Relaxed point defects in In8SeS5Cl6 (P31m)

Each is one defect in a periodic cell, named by the atoms that it adds and removes. Nearby atoms may have rearranged, and its site needn't be the most stable one. Unless it was free, the lattice is the bulk crystal's, which may come from another functional.

One S vacancy (Cl18In24S14Se3, charge +2), relaxed in r2SCAN+rVV10:
59
Lattice="9.9724 5.7576 0 0 11.5151 0 0 0 14.0917" pbc="T T T"
Cl 2.094 3.642 1.399
Cl 5.754 5.755 1.395
Cl 2.108 7.854 1.403
Cl 8.759 7.875 1.395
Cl 5.441 9.409 1.398
Cl 2.432 11.513 1.405
Cl 9.099 11.5 1.398
Cl 5.436 13.612 1.396
Cl 8.763 15.17 1.392
Se 3.22 5.718 4.232
Se 9.971 5.857 4.229
Se 6.721 11.452 4.222
S 6.638 3.843 4.413
S 3.311 9.59 4.448
S 3.325 1.924 4.459
S 6.642 7.673 4.458
S 9.962 13.431 4.47
In 5.497 5.735 5.599
In 2.223 11.5 5.647
In 5.581 13.418 5.597
In 8.845 15.395 5.6
In 2.213 7.69 5.667
In 5.508 9.589 5.652
In 2.541 3.818 5.846
In 8.674 7.402 5.845
In 8.71 11.788 5.836
In 5.514 5.746 8.419
In 5.527 9.617 8.44
In 2.208 11.502 8.434
In 5.574 13.426 8.41
In 8.863 15.389 8.416
In 2.221 7.675 8.451
In 2.231 3.833 8.644
In 8.855 7.662 8.644
In 8.859 11.522 8.638
S 6.65 3.843 9.589
S 0.003 7.73 9.635
S 6.59 7.677 9.634
S 3.319 9.598 9.62
S 3.371 13.39 9.629
S 0.001 3.838 9.723
S 3.337 5.787 9.684
S 0.024 11.489 9.685
S 6.617 11.522 9.681
Cl 1.212 2.077 12.637
Cl 4.53 3.664 12.647
Cl 0.916 5.759 12.636
Cl 7.564 5.757 12.643
Cl 7.852 9.422 12.632
Cl 4.524 7.837 12.655
Cl 1.209 9.428 12.651
Cl 4.243 11.509 12.656
Cl 7.854 13.593 12.652
In 0.002 3.833 14.038
In 0.003 7.678 14.06
In 6.646 7.671 14.056
In 3.325 9.591 14.066
In 3.329 13.428 14.062
In 6.65 15.351 14.058

One S vacancy (Cl18In24S14Se3, charge -2), loosely relaxed in r2SCAN+rVV10:
59
Lattice="9.9724 5.7576 0 0 11.5151 0 0 0 14.0917" pbc="T T T"
In 0.006 7.671 0.012
In 6.647 7.679 0.005
In 3.319 13.421 0.005
In 6.646 15.35 0.014
Cl 2.088 3.643 1.432
Cl 5.753 5.765 1.441
Cl 2.13 7.83 1.413
Cl 8.776 7.882 1.427
Cl 5.435 9.439 1.408
Cl 2.394 11.498 1.407
Cl 9.088 11.487 1.432
Cl 5.429 13.597 1.427
Cl 8.778 15.161 1.437
Se 6.511 11.538 4.242
Se 9.92 5.84 4.319
Se 3.207 5.597 4.398
S 3.408 13.339 4.45
S 6.628 3.834 4.504
S 6.741 7.68 4.513
S 3.249 9.483 4.505
S 9.907 13.29 4.547
In 8.812 11.144 5.537
In 1.921 3.537 5.625
In 9.161 8.209 5.558
In 5.509 9.555 5.611
In 2.209 11.49 5.615
In 8.865 15.327 5.633
In 5.54 5.78 5.652
In 2.142 7.574 5.729
In 5.539 13.434 5.719
In 8.926 7.796 8.329
In 2.295 3.914 8.421
In 5.539 5.793 8.447
In 5.559 9.631 8.411
In 2.217 11.541 8.41
In 8.852 11.61 8.363
In 8.9 15.378 8.425
In 2.209 7.663 8.521
In 5.539 13.42 8.494
S 0.039 3.935 9.625
S 6.671 3.86 9.619
S 9.967 5.829 9.591
S 6.695 7.715 9.585
S 3.337 9.624 9.619
S 0.001 7.75 9.708
S 6.643 11.514 9.686
S 3.318 13.429 9.666
S 3.393 5.825 9.759
Cl 1.196 2.065 12.672
Cl 4.509 3.673 12.689
Cl 0.948 5.763 12.685
Cl 7.575 5.756 12.689
Cl 4.524 7.826 12.671
Cl 1.189 9.436 12.684
Cl 7.851 9.436 12.666
Cl 4.234 11.511 12.67
Cl 7.854 13.569 12.703
In 0.003 3.835 14.053
In 3.322 9.587 14.078

One S vacancy (Cl18In24S14Se3, charge -1, atomic moments summing to 0.6 μB), relaxed in r2SCAN+rVV10:
59
Lattice="9.9724 5.7576 0 0 11.5151 0 0 0 14.0917" pbc="T T T"
In 0.001 7.673 0.01
In 6.645 7.672 0
In 6.645 15.349 0.016
Cl 2.086 3.639 1.423
Cl 5.751 5.76 1.434
Cl 2.119 7.84 1.411
Cl 8.768 7.868 1.414
Cl 5.435 9.414 1.407
Cl 2.417 11.5 1.408
Cl 9.087 11.486 1.423
Cl 5.429 13.608 1.424
Cl 8.763 15.161 1.434
Se 9.942 5.847 4.328
Se 6.594 11.524 4.28
Se 3.223 5.639 4.373
S 6.642 3.841 4.474
S 6.758 7.702 4.527
S 3.289 9.519 4.479
S 9.927 13.31 4.544
S 3.365 13.394 4.485
In 1.917 3.645 5.624
In 5.557 5.772 5.641
In 9.118 8.116 5.586
In 5.518 9.573 5.639
In 8.889 11.193 5.595
In 2.231 11.488 5.631
In 8.863 15.335 5.635
In 2.171 7.623 5.705
In 5.549 13.447 5.692
In 2.221 3.882 8.434
In 5.534 5.778 8.43
In 8.907 7.758 8.375
In 5.54 9.622 8.433
In 2.21 11.525 8.421
In 8.857 11.547 8.415
In 8.882 15.383 8.423
In 2.213 7.678 8.488
In 5.542 13.434 8.469
S 3.315 1.922 9.634
S 6.662 3.861 9.62
S 9.966 5.804 9.613
S 6.673 7.698 9.592
S 3.325 9.617 9.639
S 0.013 3.892 9.679
S 3.357 5.791 9.69
S 6.639 11.52 9.671
S 9.965 13.481 9.659
Cl 1.21 2.072 12.665
Cl 4.524 3.672 12.69
Cl 7.568 5.748 12.691
Cl 0.917 5.766 12.673
Cl 4.528 7.829 12.672
Cl 1.196 9.426 12.677
Cl 7.844 9.416 12.664
Cl 4.241 11.512 12.672
Cl 7.845 13.587 12.702
In 0 3.831 14.049
In 3.323 9.587 14.075
In 3.32 13.422 14.09

One S vacancy (Cl18In24S14Se3, charge -4), relaxed in r2SCAN+rVV10:
59
Lattice="9.9724 5.7576 0 0 11.5151 0 0 0 14.0917" pbc="T T T"
In 3.32 9.604 0.042
Cl 5.525 5.615 1.274
Cl 5.656 13.477 1.264
Cl 8.765 15.441 1.27
Cl 2.599 3.613 1.446
Cl 8.453 7.48 1.476
Cl 2.037 8.012 1.537
Cl 5.363 9.316 1.518
Cl 2.559 11.525 1.508
Cl 8.917 11.978 1.515
S 0.021 3.928 4.345
Se 3.32 5.801 4.333
Se 6.675 11.529 4.318
Se 0.077 0.137 4.371
S 6.612 7.665 4.472
S 3.29 9.611 4.518
S 3.418 13.46 4.472
S 6.736 15.391 4.534
S 0.011 7.782 4.619
In 2.185 3.807 5.601
In 5.517 9.579 5.638
In 5.558 5.758 5.702
In 8.835 7.847 5.748
In 8.931 11.521 5.678
In 5.591 13.486 5.696
In 2.234 7.717 5.777
In 2.31 11.579 5.834
In 8.936 15.518 5.834
In 2.121 3.682 8.404
In 5.525 9.599 8.405
In 5.498 5.693 8.485
In 8.895 11.473 8.479
In 5.568 13.438 8.476
In 8.734 7.328 8.566
In 2.209 7.624 8.566
In 1.945 11.212 8.646
In 9.205 15.958 8.59
S 3.274 13.287 9.547
S 3.25 5.587 9.632
S 9.9 9.437 9.619
S 6.655 11.492 9.633
S 9.908 13.507 9.562
S 6.757 15.357 9.589
S 6.454 7.677 9.653
S 3.434 9.465 9.739
Cl 1.488 1.671 12.535
Cl 4.613 3.533 12.495
Cl 7.43 5.752 12.516
Cl 7.338 9.355 12.544
Cl 7.921 13.702 12.534
Cl 1.118 6.223 12.571
Cl 4.291 7.689 12.805
Cl 1.201 9.69 12.751
Cl 4.461 11.389 12.758
In 9.953 9.597 14.032
In 3.398 13.389 14.039
In 6.652 15.345 13.983
In 6.555 7.627 14.065
In 0.006 7.776 14.07

One S vacancy (Cl18In24S14Se3, charge -3, atomic moments summing to 0.6 μB), relaxed in r2SCAN+rVV10:
59
Lattice="9.9724 5.7576 0 0 11.5151 0 0 0 14.0917" pbc="T T T"
In 3.319 9.601 0.036
Cl 5.517 5.623 1.269
Cl 5.651 13.477 1.267
Cl 8.762 15.436 1.273
Cl 2.595 3.589 1.474
Cl 8.439 7.496 1.501
Cl 2.041 8.005 1.53
Cl 5.359 9.311 1.515
Cl 2.561 11.518 1.51
Cl 8.932 11.972 1.53
Se 0.047 0.064 4.277
Se 3.307 5.787 4.307
Se 6.668 11.52 4.319
S 0.007 3.877 4.431
S 6.615 7.673 4.528
S 3.373 13.432 4.533
S 6.698 15.374 4.517
S 0.008 7.741 4.608
S 3.317 9.597 4.555
In 2.199 3.827 5.643
In 5.529 5.742 5.691
In 8.865 7.729 5.694
In 5.536 9.6 5.701
In 8.903 11.515 5.694
In 5.584 13.464 5.7
In 2.231 7.687 5.763
In 2.228 11.533 5.767
In 8.903 15.469 5.766
In 2.163 3.755 8.439
In 5.492 5.721 8.471
In 8.85 7.388 8.523
In 2.237 7.636 8.55
In 5.541 9.622 8.475
In 8.877 11.501 8.492
In 5.586 13.435 8.478
In 9.133 15.826 8.55
In 1.938 11.333 8.583
S 3.282 13.319 9.546
S 6.565 7.662 9.618
S 9.923 9.474 9.625
S 9.934 13.545 9.562
S 6.761 15.387 9.58
S 3.284 5.646 9.682
S 3.368 9.548 9.707
S 6.667 11.522 9.689
Cl 1.495 1.685 12.522
Cl 4.609 3.537 12.499
Cl 7.434 5.749 12.521
Cl 1.092 6.223 12.546
Cl 7.355 9.343 12.531
Cl 7.914 13.701 12.535
Cl 4.298 7.701 12.782
Cl 1.194 9.689 12.753
Cl 4.459 11.388 12.757
In 9.963 9.6 14.045
In 3.395 13.386 14.041
In 6.647 15.346 13.99
In 6.558 7.63 14.062
In 0.001 7.773 14.069

One S vacancy (Cl42In56S34Se7), relaxed in r2SCAN+rVV10:
139
Lattice="-6.6483 0 14.0917 -16.6206 -5.7576 0 -3.3241 -17.2727 0" pbc="T T T"
Cl -17.853 -19.373 1.412
Cl -11.183 -19.369 1.405
Cl -14.208 -17.274 1.404
Cl -7.539 -17.266 1.41
Cl -17.831 -15.176 1.403
Cl -11.181 -15.175 1.403
Cl -4.529 -15.152 1.408
Cl -14.506 -13.612 1.401
Cl -7.857 -13.606 1.4
Cl -17.524 -11.513 1.4
Cl -10.874 -11.513 1.399
Cl -4.213 -11.529 1.406
Cl -14.509 -9.414 1.401
Cl -7.859 -9.423 1.4
Cl -11.184 -7.855 1.399
Cl -4.534 -7.864 1.409
Cl -14.202 -5.758 1.404
Cl -7.549 -5.76 1.405
Cl -11.191 -3.655 1.416
Cl -4.532 -3.658 1.404
Cl -1.206 -2.093 1.401
Se -16.737 -17.347 4.326
Se -9.929 -17.252 4.305
Se -6.528 -11.583 4.325
Se -13.299 -11.514 4.301
Se -3.328 -5.802 4.303
Se -10.012 -5.73 4.307
Se -16.622 -5.617 4.323
S -16.725 -21.024 4.534
S -13.295 -19.178 4.485
S -19.961 -15.488 4.53
S -13.339 -15.385 4.502
S -6.523 -15.297 4.524
S -16.631 -13.427 4.485
S -9.976 -13.442 4.484
S -9.92 -9.615 4.499
S -16.62 -9.543 4.497
S -13.283 -7.666 4.486
S -6.654 -7.676 4.481
S -6.642 -3.837 4.492
S -3.314 -1.914 4.481
In -20.884 -20.803 5.665
In -18.065 -19.196 5.681
In -20.875 -17.57 5.67
In -14.465 -17.31 5.674
In -7.675 -17.234 5.666
In -11.105 -15.352 5.668
In -17.737 -15.339 5.679
In -7.766 -13.452 5.676
In -14.42 -13.446 5.674
In -17.714 -11.489 5.666
In -11.064 -11.516 5.673
In -14.404 -9.573 5.673
In -7.689 -9.625 5.669
In -4.443 -7.76 5.666
In -11.065 -7.7 5.67
In -17.729 -7.605 5.668
In -14.387 -5.752 5.679
In -7.761 -5.754 5.667
In -11.143 -3.782 5.671
In -4.423 -3.838 5.665
In -7.75 -1.915 5.667
In -21.025 -21.075 8.472
In -17.775 -19.181 8.488
In -21.04 -17.315 8.476
In -14.435 -17.284 8.46
In -7.75 -17.265 8.451
In -17.725 -15.354 8.464
In -11.088 -15.359 8.458
In -21.05 -13.439 8.452
In -14.404 -13.42 8.462
In -7.762 -13.42 8.461
In -17.735 -11.507 8.455
In -11.094 -11.519 8.461
In -21.052 -9.606 8.454
In -14.398 -9.6 8.461
In -7.734 -9.616 8.457
In -11.073 -7.67 8.458
In -17.724 -7.64 8.455
In -14.41 -5.762 8.464
In -7.768 -5.757 8.456
In -11.092 -3.833 8.458
In -7.748 -1.905 8.455
S -23.265 -21.101 9.632
S -19.947 -15.36 9.637
S -13.313 -15.361 9.633
S -16.622 -13.424 9.646
S -9.982 -13.438 9.647
S -16.626 -9.577 9.629
S -9.961 -9.6 9.63
S -19.945 -7.679 9.634
S -13.29 -7.681 9.648
S -6.649 -7.677 9.637
S -13.306 -3.835 9.643
S -6.651 -3.836 9.638
S -9.968 -1.917 9.639
S -23.263 -17.28 9.673
S -16.632 -17.269 9.675
S -9.962 -17.264 9.656
S -19.946 -11.521 9.656
S -13.298 -11.511 9.675
S -16.615 -5.742 9.67
S -9.979 -5.747 9.658
S -19.948 -19.191 9.755
Cl -25.384 -20.948 12.66
Cl -15.415 -19.354 12.667
Cl -22.083 -19.345 12.687
Cl -19.019 -17.271 12.676
Cl -12.372 -17.265 12.672
Cl -22.068 -15.189 12.664
Cl -15.418 -15.189 12.665
Cl -18.743 -13.599 12.663
Cl -12.099 -13.597 12.66
Cl -22.349 -11.514 12.662
Cl -15.699 -11.514 12.662
Cl -9.05 -11.509 12.66
Cl -18.744 -9.433 12.661
Cl -12.094 -9.442 12.674
Cl -22.068 -7.837 12.662
Cl -15.417 -7.838 12.665
Cl -8.771 -7.836 12.667
Cl -19.025 -5.755 12.667
Cl -12.37 -5.76 12.671
Cl -15.422 -3.686 12.679
Cl -8.769 -3.67 12.663
In -9.97 -13.432 14.047
In -23.269 -21.113 14.083
In -19.947 -19.193 14.077
In -19.946 -15.354 14.076
In -13.298 -15.349 14.078
In -23.268 -13.433 14.073
In -16.622 -13.433 14.072
In -23.267 -9.595 14.071
In -16.621 -9.595 14.069
In -9.969 -9.593 14.076
In -19.945 -7.676 14.07
In -13.297 -7.678 14.076
In -13.295 -3.838 14.077
In -9.969 -1.917 14.076

One S vacancy (Cl42In56S34Se7, charge +1, atomic moments summing to 0.5 μB), relaxed in r2SCAN+rVV10:
139
Lattice="-6.6483 0 14.0917 -16.6206 -5.7576 0 -3.3241 -17.2727 0" pbc="T T T"
Cl -17.852 -19.376 1.409
Cl -11.185 -19.372 1.407
Cl -14.205 -17.273 1.408
Cl -7.541 -17.267 1.41
Cl -17.834 -15.175 1.407
Cl -11.184 -15.177 1.404
Cl -4.527 -15.152 1.409
Cl -14.509 -13.613 1.406
Cl -7.859 -13.613 1.405
Cl -17.522 -11.513 1.405
Cl -10.876 -11.515 1.402
Cl -4.209 -11.53 1.41
Cl -14.51 -9.417 1.405
Cl -7.862 -9.421 1.406
Cl -11.187 -7.858 1.403
Cl -4.534 -7.862 1.407
Cl -14.2 -5.76 1.408
Cl -7.551 -5.759 1.404
Cl -11.193 -3.659 1.412
Cl -4.531 -3.657 1.408
Cl -1.208 -2.095 1.407
Se -16.724 -17.338 4.325
Se -9.949 -17.256 4.297
Se -6.551 -11.572 4.325
Se -13.304 -11.517 4.3
Se -3.324 -5.786 4.296
Se -10.003 -5.747 4.296
Se -16.627 -5.637 4.329
S -16.696 -21.04 4.543
S -13.297 -19.178 4.482
S -19.966 -15.456 4.544
S -13.337 -15.373 4.497
S -6.548 -15.314 4.54
S -16.631 -13.422 4.494
S -9.985 -13.44 4.491
S -16.617 -9.552 4.497
S -9.936 -9.618 4.495
S -13.286 -7.674 4.494
S -6.661 -7.675 4.48
S -6.645 -3.837 4.492
S -3.317 -1.917 4.482
In -20.972 -20.959 5.743
In -20.98 -17.404 5.749
In -14.433 -17.297 5.674
In -7.715 -17.265 5.671
In -11.11 -15.354 5.675
In -17.729 -15.325 5.687
In -14.419 -13.441 5.686
In -7.787 -13.45 5.683
In -17.719 -11.487 5.676
In -11.078 -11.516 5.682
In -14.405 -9.585 5.685
In -7.722 -9.6 5.672
In -11.068 -7.701 5.676
In -4.457 -7.709 5.671
In -17.741 -7.642 5.674
In -14.381 -5.769 5.686
In -7.763 -5.75 5.671
In -11.098 -3.802 5.673
In -4.431 -3.838 5.671
In -7.752 -1.919 5.67
In -17.879 -19.197 5.753
In -14.408 -17.28 8.461
In -7.771 -17.285 8.458
In -11.086 -15.362 8.465
In -17.712 -15.328 8.469
In -21.059 -13.411 8.458
In -14.401 -13.415 8.474
In -7.79 -13.421 8.463
In -17.74 -11.506 8.467
In -11.099 -11.518 8.471
In -21.053 -9.606 8.463
In -14.396 -9.605 8.474
In -7.751 -9.592 8.459
In -17.733 -7.666 8.462
In -11.071 -7.667 8.466
In -14.393 -5.786 8.467
In -7.77 -5.754 8.462
In -11.063 -3.84 8.46
In -7.746 -1.905 8.461
In -21.042 -21.104 8.576
In -17.736 -19.181 8.583
In -21.056 -17.28 8.579
S -23.291 -21.102 9.641
S -13.309 -15.358 9.642
S -19.935 -15.334 9.649
S -16.624 -9.582 9.643
S -9.966 -9.599 9.64
S -19.947 -7.677 9.646
S -6.649 -7.674 9.646
S -6.652 -3.836 9.642
S -9.967 -1.918 9.647
S -19.945 -19.189 9.742
S -23.29 -17.278 9.68
S -9.967 -17.266 9.673
S -16.618 -17.246 9.682
S -16.619 -13.418 9.663
S -9.988 -13.438 9.662
S -19.948 -11.516 9.674
S -13.297 -11.511 9.691
S -13.285 -7.685 9.665
S -16.601 -5.765 9.68
S -9.977 -5.749 9.673
S -13.291 -3.856 9.65
Cl -25.382 -20.949 12.656
Cl -22.072 -19.354 12.674
Cl -15.416 -19.356 12.667
Cl -19.028 -17.274 12.669
Cl -12.377 -17.267 12.669
Cl -22.067 -15.19 12.665
Cl -15.421 -15.19 12.666
Cl -18.747 -13.601 12.663
Cl -12.098 -13.601 12.656
Cl -22.349 -11.515 12.664
Cl -15.702 -11.516 12.664
Cl -9.052 -11.51 12.655
Cl -18.743 -9.435 12.663
Cl -12.093 -9.439 12.671
Cl -22.066 -7.839 12.663
Cl -15.419 -7.838 12.664
Cl -8.769 -7.839 12.666
Cl -19.027 -5.757 12.666
Cl -12.375 -5.758 12.669
Cl -15.421 -3.676 12.671
Cl -8.769 -3.671 12.664
In -9.973 -13.433 14.044
In -23.271 -21.118 14.08
In -19.946 -19.193 14.085
In -19.948 -15.351 14.08
In -13.3 -15.352 14.075
In -23.268 -13.431 14.076
In -16.625 -13.432 14.074
In -23.268 -9.596 14.073
In -16.622 -9.596 14.072
In -9.969 -9.593 14.074
In -19.947 -7.682 14.073
In -13.299 -7.68 14.076
In -13.291 -3.839 14.081
In -9.968 -1.919 14.077

One S vacancy (Cl18In24S14Se3, charge +2), relaxed in HSE06:
59
Lattice="9.9724 5.7576 0 0 11.5151 0 0 0 14.0917" pbc="T T T"
Cl 2.088 3.625 1.397
Cl 5.768 5.752 1.388
Cl 2.103 7.865 1.394
Cl 8.75 7.889 1.395
Cl 5.433 9.398 1.391
Cl 2.443 11.513 1.396
Cl 9.112 11.501 1.401
Cl 5.43 13.626 1.394
Cl 8.754 15.159 1.387
Se 9.965 5.847 4.241
Se 6.72 11.465 4.232
Se 3.229 5.723 4.251
S 6.645 3.838 4.428
S 3.328 1.923 4.477
S 6.644 7.67 4.476
S 3.314 9.592 4.477
S 9.955 13.432 4.477
In 5.507 5.727 5.6
In 5.579 13.424 5.601
In 8.846 15.389 5.603
In 2.203 7.691 5.667
In 5.519 9.592 5.651
In 2.217 11.504 5.65
In 2.558 3.818 5.85
In 8.671 7.385 5.85
In 8.699 11.81 5.844
In 5.508 5.742 8.411
In 2.24 7.679 8.447
In 5.52 9.611 8.432
In 2.21 11.496 8.431
In 5.578 13.432 8.405
In 8.853 15.39 8.41
In 2.236 3.836 8.641
In 8.852 7.661 8.641
In 8.849 11.523 8.637
S 6.645 3.85 9.571
S 0.014 7.733 9.596
S 6.584 7.672 9.606
S 3.323 9.602 9.611
S 3.374 13.388 9.599
S 0.002 3.839 9.694
S 3.338 5.788 9.668
S 0.023 11.487 9.658
S 6.604 11.517 9.656
Cl 0.897 5.759 12.648
Cl 7.862 9.406 12.645
Cl 1.221 2.095 12.653
Cl 4.536 3.651 12.657
Cl 7.548 5.756 12.655
Cl 4.533 7.852 12.663
Cl 1.217 9.411 12.66
Cl 4.225 11.508 12.66
Cl 7.864 13.605 12.661
In 0.002 3.835 14.046
In 0.001 7.678 14.065
In 6.644 7.67 14.061
In 3.326 9.592 14.066
In 3.333 13.426 14.065
In 6.65 15.349 14.059

One S vacancy (Cl18In24S14Se3, charge +1, atomic moments summing to 0.5 μB), relaxed in HSE06:
59
Lattice="9.9724 5.7576 0 0 11.5151 0 0 0 14.0917" pbc="T T T"
In 6.647 15.352 0
Cl 2.084 3.633 1.408
Cl 5.768 5.761 1.413
Cl 2.109 7.859 1.393
Cl 8.758 7.889 1.405
Cl 5.434 9.405 1.389
Cl 2.436 11.51 1.393
Cl 9.107 11.496 1.407
Cl 5.424 13.622 1.411
Cl 8.759 15.156 1.408
Se 3.24 5.709 4.316
Se 9.961 5.855 4.322
Se 6.713 11.48 4.301
S 6.648 3.838 4.439
S 3.317 9.586 4.447
S 3.283 1.955 4.539
S 6.714 7.696 4.542
S 9.959 13.366 4.541
In 5.545 5.734 5.622
In 5.508 9.591 5.644
In 2.237 11.49 5.648
In 5.559 13.449 5.627
In 8.841 15.36 5.625
In 2.113 3.826 5.736
In 2.218 7.699 5.663
In 8.92 7.801 5.73
In 8.913 11.42 5.728
In 5.532 5.739 8.405
In 2.228 7.683 8.434
In 5.504 9.61 8.421
In 2.215 11.486 8.422
In 5.56 13.438 8.407
In 8.844 15.377 8.406
In 2.179 3.84 8.564
In 8.874 7.684 8.556
In 8.866 11.488 8.56
S 6.643 3.841 9.594
S 3.333 5.766 9.616
S 6.617 7.68 9.576
S 3.314 9.593 9.627
S 0.011 11.499 9.62
S 6.625 11.517 9.618
S 3.34 13.415 9.576
S 9.967 13.463 9.577
S 9.96 9.59 9.727
Cl 1.222 2.098 12.661
Cl 4.537 3.658 12.683
Cl 0.894 5.762 12.66
Cl 7.551 5.752 12.682
Cl 4.54 7.849 12.671
Cl 1.21 9.411 12.668
Cl 7.86 9.404 12.658
Cl 4.226 11.515 12.67
Cl 7.858 13.61 12.688
In 0.003 3.836 14.052
In 0.002 7.678 14.082
In 6.649 7.672 14.079
In 3.325 9.59 14.067
In 3.327 13.428 14.081

One S vacancy (Cl18In24S14Se3), relaxed in HSE06:
59
Lattice="9.9724 5.7576 0 0 11.5151 0 0 0 14.0917" pbc="T T T"
In 6.647 3.837 0.004
Cl 2.085 3.641 1.404
Cl 5.765 5.762 1.413
Cl 2.108 7.862 1.396
Cl 8.761 7.885 1.399
Cl 5.432 9.407 1.393
Cl 2.436 11.511 1.395
Cl 9.098 11.496 1.403
Cl 5.425 13.622 1.411
Cl 8.76 15.16 1.41
Se 3.243 5.705 4.342
Se 9.962 5.853 4.347
Se 6.72 11.488 4.343
S 6.737 7.709 4.543
S 3.323 9.592 4.474
S 9.971 13.34 4.54
S 6.649 15.352 4.458
S 3.265 1.97 4.557
In 5.56 5.752 5.632
In 9.025 11.259 5.649
In 5.539 13.452 5.65
In 8.855 15.333 5.631
In 1.93 3.832 5.668
In 2.219 7.696 5.679
In 9.009 7.951 5.652
In 5.524 9.587 5.666
In 2.237 11.503 5.672
In 5.53 5.749 8.413
In 5.52 9.602 8.446
In 2.203 11.499 8.449
In 5.541 13.424 8.429
In 8.853 15.366 8.412
In 2.149 3.839 8.477
In 2.219 7.679 8.454
In 8.883 7.707 8.456
In 8.878 11.458 8.46
S 3.32 1.92 9.591
S 6.642 3.837 9.593
S 3.325 5.751 9.608
S 9.959 5.755 9.615
S 6.64 7.673 9.583
S 3.316 9.597 9.639
S 6.648 11.515 9.615
S 9.954 13.438 9.578
S 9.957 9.588 9.736
Cl 1.22 2.089 12.675
Cl 4.535 3.663 12.693
Cl 0.902 5.768 12.674
Cl 7.552 5.754 12.692
Cl 4.534 7.845 12.681
Cl 1.208 9.417 12.679
Cl 7.849 9.412 12.672
Cl 4.231 11.516 12.68
Cl 7.856 13.61 12.696
In 0.001 3.838 14.048
In 0.002 7.679 14.088
In 6.647 7.676 14.083
In 3.326 9.592 14.073
In 3.325 13.429 14.087

One S vacancy (Cl18In24S14Se3, charge -1, atomic moments summing to 0.6 μB), relaxed in HSE06:
59
Lattice="9.9724 5.7576 0 0 11.5151 0 0 0 14.0917" pbc="T T T"
In 0.001 7.67 0.009
In 6.646 7.674 0
In 6.645 15.346 0.011
Cl 2.082 3.628 1.411
Cl 5.764 5.757 1.417
Cl 2.11 7.853 1.402
Cl 8.76 7.877 1.406
Cl 5.428 9.403 1.399
Cl 2.431 11.5 1.398
Cl 9.097 11.487 1.415
Cl 5.423 13.621 1.413
Cl 8.756 15.15 1.419
Se 9.944 5.852 4.343
Se 6.6 11.523 4.297
Se 3.221 5.634 4.386
S 6.646 3.838 4.506
S 6.761 7.704 4.545
S 3.284 9.512 4.511
S 3.36 13.388 4.503
S 9.92 13.308 4.559
In 1.922 3.639 5.625
In 5.555 5.777 5.642
In 9.126 8.125 5.589
In 5.523 9.568 5.641
In 8.882 11.198 5.604
In 2.226 11.486 5.637
In 8.873 15.338 5.639
In 2.161 7.613 5.706
In 5.542 13.441 5.696
In 2.211 3.876 8.428
In 5.531 5.786 8.428
In 8.916 7.768 8.37
In 5.543 9.622 8.427
In 2.21 11.535 8.422
In 8.851 11.545 8.417
In 8.874 15.38 8.424
In 2.222 7.675 8.485
In 5.55 13.432 8.469
S 3.325 1.93 9.615
S 6.653 3.868 9.605
S 9.962 5.805 9.587
S 6.682 7.701 9.568
S 3.326 9.623 9.614
S 9.97 13.477 9.632
S 0.011 3.9 9.669
S 3.352 5.778 9.668
S 6.636 11.517 9.658
Cl 1.219 2.09 12.676
Cl 4.531 3.66 12.698
Cl 7.55 5.749 12.699
Cl 0.898 5.762 12.681
Cl 4.536 7.844 12.682
Cl 1.205 9.413 12.689
Cl 7.854 9.403 12.672
Cl 4.226 11.51 12.682
Cl 7.856 13.6 12.706
In 3.323 9.587 14.078
In 9.97 9.589 14.054
In 3.322 13.421 14.09

One S vacancy (Cl18In24S14Se3, charge -2), relaxed in HSE06:
59
Lattice="9.9724 5.7576 0 0 11.5151 0 0 0 14.0917" pbc="T T T"
In 0.003 7.67 0.012
In 6.646 7.676 0.005
In 3.322 13.422 0.002
In 6.646 15.349 0.008
Cl 2.084 3.623 1.417
Cl 5.767 5.756 1.415
Cl 2.115 7.851 1.405
Cl 8.757 7.881 1.408
Cl 5.431 9.405 1.403
Cl 2.426 11.502 1.399
Cl 9.101 11.488 1.418
Cl 5.427 13.627 1.407
Cl 8.752 15.151 1.416
Se 9.912 5.828 4.341
Se 6.499 11.54 4.259
Se 3.204 5.585 4.411
S 6.627 3.83 4.545
S 6.745 7.67 4.52
S 3.248 9.461 4.544
S 3.426 13.322 4.466
S 9.896 13.275 4.569
In 1.924 3.506 5.611
In 5.533 5.79 5.649
In 9.199 8.255 5.562
In 5.525 9.536 5.611
In 8.78 11.131 5.551
In 2.201 11.483 5.613
In 8.876 15.318 5.64
In 2.126 7.548 5.733
In 5.541 13.427 5.74
In 8.933 7.815 8.314
In 2.303 3.922 8.399
In 5.533 5.802 8.44
In 5.573 9.639 8.406
In 2.208 11.557 8.405
In 8.845 11.628 8.36
In 8.905 15.388 8.427
In 2.206 7.663 8.517
In 5.534 13.415 8.508
S 6.669 3.868 9.596
S 0.045 3.952 9.601
S 9.961 5.844 9.575
S 6.703 7.718 9.563
S 3.339 9.632 9.581
S 3.312 1.921 9.658
S 3.395 5.831 9.744
S 0.003 7.762 9.701
S 6.643 11.515 9.69
Cl 1.215 2.092 12.678
Cl 4.531 3.662 12.7
Cl 0.905 5.761 12.689
Cl 7.551 5.752 12.701
Cl 4.543 7.85 12.686
Cl 1.207 9.417 12.7
Cl 7.858 9.4 12.674
Cl 4.224 11.51 12.687
Cl 7.855 13.601 12.708
In 0.001 3.831 14.055
In 3.325 9.588 14.086
